Relaxed structures from a DFT study of an O vacancy in amorphous In-Zn oxide (In:Zn = 1:1)

They can include metastable forms and reference structures, such as a clean host or a free molecule. Learned potentials proposed many of the starting structures, and made any amorphous part.

A periodic cell (In36O89Zn36), relaxed in HSE06:
161
Lattice="12.8149 0 0 0 12.8149 0 0 0 12.8149" pbc="T T T"
O 1.09 11.556 0.413
O 11.114 11.901 0.359
O 3.021 9.28 0.546
In 5.168 12.647 0.514
O 6.442 1.498 0.734
Zn 4.885 8.979 0.847
In 9.688 10.383 0.77
O 8.889 3.732 1.08
Zn 7.569 5.155 1.194
O 5.634 10.768 1.212
O 0.732 6.319 1.349
Zn 11.745 1.923 1.362
O 3.848 3.509 1.447
In 4.566 5.535 1.353
O 8.241 6.957 1.426
O 11.618 3.841 1.505
In 10.376 7.167 1.537
Zn 12.589 12.285 1.604
In 8.313 0.851 1.665
O 5.491 7.447 1.82
Zn 2.113 10.466 1.751
In 2.293 2.051 2.087
O 8.605 11.681 2.052
O 10.468 9.055 2.218
O 4.095 0.903 2.294
O 0.398 1.171 2.355
In 5.536 2.533 2.394
O 10.133 1.463 2.498
O 6.18 4.592 2.464
Zn 6.904 10.961 2.657
Zn 1.62 7.268 2.777
In 9.876 3.598 2.935
In 12.711 4.949 2.879
Zn 7.242 7.813 2.857
O 3.365 6.211 3.026
O 1.084 9.088 2.972
O 10.714 5.891 3.095
O 12.015 11.485 3.206
O 7.173 1.583 3.349
O 1.535 3.559 3.327
Zn 11.977 9.535 3.391
O 2.508 11.523 3.395
Zn 4.668 7.485 3.67
Zn 10.482 12.706 3.718
O 7.464 9.477 3.785
Zn 4.018 12.674 4.024
O 11.57 3.496 4.162
Zn 0.154 2.146 4.306
O 0.882 6.102 4.347
Zn 2.399 9.734 4.332
O 5.905 11.842 4.261
O 8.549 4.469 4.381
In 2.801 4.755 4.443
In 6.433 4.861 4.497
O 6.411 6.947 4.471
O 4.143 9.056 4.504
O 4.668 3.667 4.584
In 0.693 12.142 4.556
Zn 9.8 6.165 4.732
O 1.712 1.108 4.852
O 11.799 0.574 5.061
In 9.117 9.885 5.145
O 9.086 12.263 5.067
In 7.232 0.463 5.163
O 11.14 9.71 5.154
In 5.735 10.028 5.359
O 9.178 7.695 5.717
O 1.225 10.452 5.699
O 4.335 0.816 5.826
Zn 5.112 2.582 6.145
Zn 11.351 3.649 6.071
O 7.176 2.315 6.196
O 2.816 5.62 6.337
O 10.274 5.257 6.445
O 0.349 3.863 6.534
In 8.56 3.916 6.487
In 0.663 5.94 6.462
In 7.215 7.365 6.486
Zn 12.501 9.476 6.502
O 7.49 9.8 6.481
Zn 2.466 1.104 6.577
O 6.755 5.19 6.563
In 10.627 0.334 6.742
O 10.134 2.392 7.008
O 4.58 10.669 7.009
O 12.362 7.575 7.151
Zn 2.575 10.444 7.186
Zn 3.708 7.173 7.287
O 5.438 8.01 7.295
Zn 4.731 12.529 7.425
O 6.723 12.787 7.431
In 10.357 7.066 7.615
O 9.723 11.489 7.608
O 2.431 8.583 7.729
O 2.441 12.323 7.788
O 12.364 0.661 7.915
Zn 0.335 2.434 7.886
Zn 7.808 11.235 7.851
O 2.345 2.607 7.985
O 5.219 2.942 8.078
Zn 2.636 4.56 8.196
Zn 5.648 4.929 8.182
O 8.298 6.915 8.236
O 12.719 10.319 8.26
In 7.083 1.895 8.405
Zn 5.345 9.553 8.45
O 8.335 3.751 8.559
O 1.089 5.777 8.614
O 3.994 5.852 8.786
In 10.852 10.648 9.044
In 1.153 7.916 9.14
In 0.744 12.172 9.054
In 10.056 2.661 9.234
O 10.227 8.722 9.155
O 8.857 0.967 9.329
In 3.692 1.722 9.34
O 7.2 9.997 9.329
O 12.071 3.128 9.442
Zn 8.267 8.442 9.443
O 10.651 5.945 9.46
Zn 12.402 5.129 9.646
In 8.436 5.457 9.855
O 6.276 5.471 9.995
O 4.598 10.293 10.132
Zn 4.632 12.301 10.268
O 1.488 0.908 10.363
O 11.539 11.998 10.45
O 6.695 2.232 10.542
O 3.729 3.338 10.626
O 1.277 10.618 10.573
In 4.51 6.651 10.711
Zn 7.741 0.457 10.841
Zn 5.581 3.832 10.84
O 0.057 7.466 10.817
O 2.701 7.783 10.766
O 9.394 3.837 11.041
O 8.586 7.229 10.991
In 10.76 7.584 10.965
In 0.497 2.538 11.161
In 6.479 10.136 11.326
In 2.981 9.835 11.386
O 6.308 12.191 11.404
O 0.248 4.608 11.524
Zn 10.626 0.389 11.77
O 5.678 8.153 11.824
In 12.471 10.693 11.891
O 3.673 12.125 12.016
Zn 1.987 0.171 12.14
O 10.976 9.327 12.132
O 11.577 2.061 12.207
In 7.818 2.893 12.235
In 1.323 6.416 12.178
O 8.86 0.985 12.379
Zn 3.214 3.528 12.415
In 10.939 4.243 12.42
O 3.416 5.656 12.373
Zn 7.549 7.725 12.538
O 6.37 4.461 12.587
O 10.79 6.279 12.611
O 8.043 9.634 12.569
O 1.879 2.088 12.807
